Relaxed surfaces of MgZn3S4 (P-43m)

Miller indices refer to the conventional cell with roughly a = 5.5 Å. A slab's termination, or an adsorbate's site, needn't be the most stable one. Unless it was free, the lattice is the bulk crystal's, which may come from another functional.

A (331) slab (9 Mg, 36 S and 27 Zn atoms), relaxed in r2SCAN+rVV10 with the first 24 atoms held:
72
Lattice="7.692 0 0 3.846 16.7642 0 0 0 24.6537" pbc="T T F"
S 1.972 7.466 10.935
S 5.72 7.466 10.935
S 7.692 15.926 10.903
S 3.846 15.904 10.998
Zn 1.923 0.441 11.255
Zn 5.769 0.441 11.255
Zn 3.846 8.823 11.255
Mg 7.692 8.823 11.255
S 7.692 4.434 12.246
S 3.846 4.456 12.151
S 5.72 12.76 12.183
S 9.663 12.76 12.183
Zn 1.923 5.735 12.503
Zn 5.769 5.735 12.503
Zn 3.846 14.117 12.503
Mg 7.692 14.117 12.503
S 1.874 1.29 13.43
S 5.817 1.29 13.43
S 3.846 9.75 13.399
S 7.692 9.728 13.493
Mg 3.846 2.647 13.75
Zn 7.692 2.647 13.75
Zn 5.769 11.029 13.75
Zn 9.615 11.029 13.75
S 7.692 0.163 7.139
S 5.817 8.375 7.099
S 9.567 8.375 7.099
S 3.846 0.001 7.154
Mg 3.846 9.413 7.774
Zn 1.955 0.906 7.923
Zn 5.737 0.906 7.923
Zn 7.692 9.253 7.88
S 3.846 5.287 8.317
S 7.692 5.357 8.31
S 5.807 13.637 8.35
S 9.577 13.637 8.35
Zn 1.932 6.537 8.503
Zn 5.76 6.537 8.503
Zn 7.692 14.897 8.552
Mg 3.846 14.964 8.578
S 7.692 10.666 9.731
S 1.981 2.234 9.816
S 5.711 2.234 9.816
Zn 3.846 3.642 9.814
Mg 7.692 3.619 9.839
S 3.846 10.659 9.838
Zn 5.772 11.979 9.822
Zn 9.612 11.979 9.822
S 1.876 6.65 14.718
S 5.816 6.65 14.718
S 3.846 15.12 14.685
S 7.692 15.053 14.783
Mg 3.846 7.999 15.048
Zn 7.692 8 15.045
Zn 5.769 16.383 15.03
Zn 9.615 16.383 15.03
Zn 1.923 4.714 15.757
Zn 5.769 4.714 15.757
Mg 3.846 13.084 15.773
Zn 7.692 13.074 15.766
S 7.692 3.566 16.063
S 5.831 11.851 16.094
S 9.553 11.851 16.094
S 3.846 3.553 16.156
Zn 3.846 1.401 17.023
Mg 7.692 1.409 17.084
Zn 5.802 9.781 17.061
Zn 9.582 9.781 17.061
S 1.991 0.225 17.309
S 5.701 0.225 17.309
S 7.692 8.622 17.323
S 3.846 8.746 17.392

A (110) slab (6 Mg, 24 S and 18 Zn atoms), relaxed in r2SCAN+rVV10:
48
Lattice="7.692 0 0 0 10.8781 0 0 0 25.955" pbc="T T F"
S 0 9.407 7.061
S 3.846 9.578 7.093
Zn 1.964 8.544 7.665
Zn 5.728 8.544 7.665
Mg 0 0.115 8.943
Zn 3.846 0.174 8.947
S 1.965 1.47 9.01
S 5.727 1.47 9.01
S 1.963 6.717 9.098
S 5.729 6.717 9.098
Mg 0 5.426 9.446
Zn 3.846 5.608 9.668
S 3.846 9.414 10.868
Zn 1.914 2.525 10.987
Zn 5.778 2.525 10.987
S 0 9.464 10.979
S 3.846 3.919 11.116
Zn 1.912 8.151 11.104
Zn 5.78 8.151 11.104
S 0 3.898 11.212
Zn 0 10.788 12.899
Mg 3.846 10.765 12.853
S 1.881 1.302 13.001
S 5.811 1.302 13.001
S 1.881 6.741 12.954
S 5.811 6.741 12.954
Zn 0 5.349 13.056
Mg 3.846 5.326 13.102
S 0 9.337 14.742
S 3.846 9.358 14.839
Zn 1.912 2.711 14.851
Zn 5.78 2.711 14.851
S 0 4.025 14.976
Zn 1.914 7.964 14.968
Zn 5.778 7.964 14.968
S 3.846 3.975 15.087
Zn 3.846 0.169 16.287
Mg 0 10.865 16.509
S 1.963 1.278 16.857
S 5.729 1.278 16.857
S 1.965 6.909 16.945
S 5.727 6.909 16.945
Mg 0 5.554 17.012
Zn 3.846 5.613 17.008
Zn 1.964 3.105 18.29
Zn 5.728 3.105 18.29
S 0 3.968 18.894
S 3.846 4.139 18.862
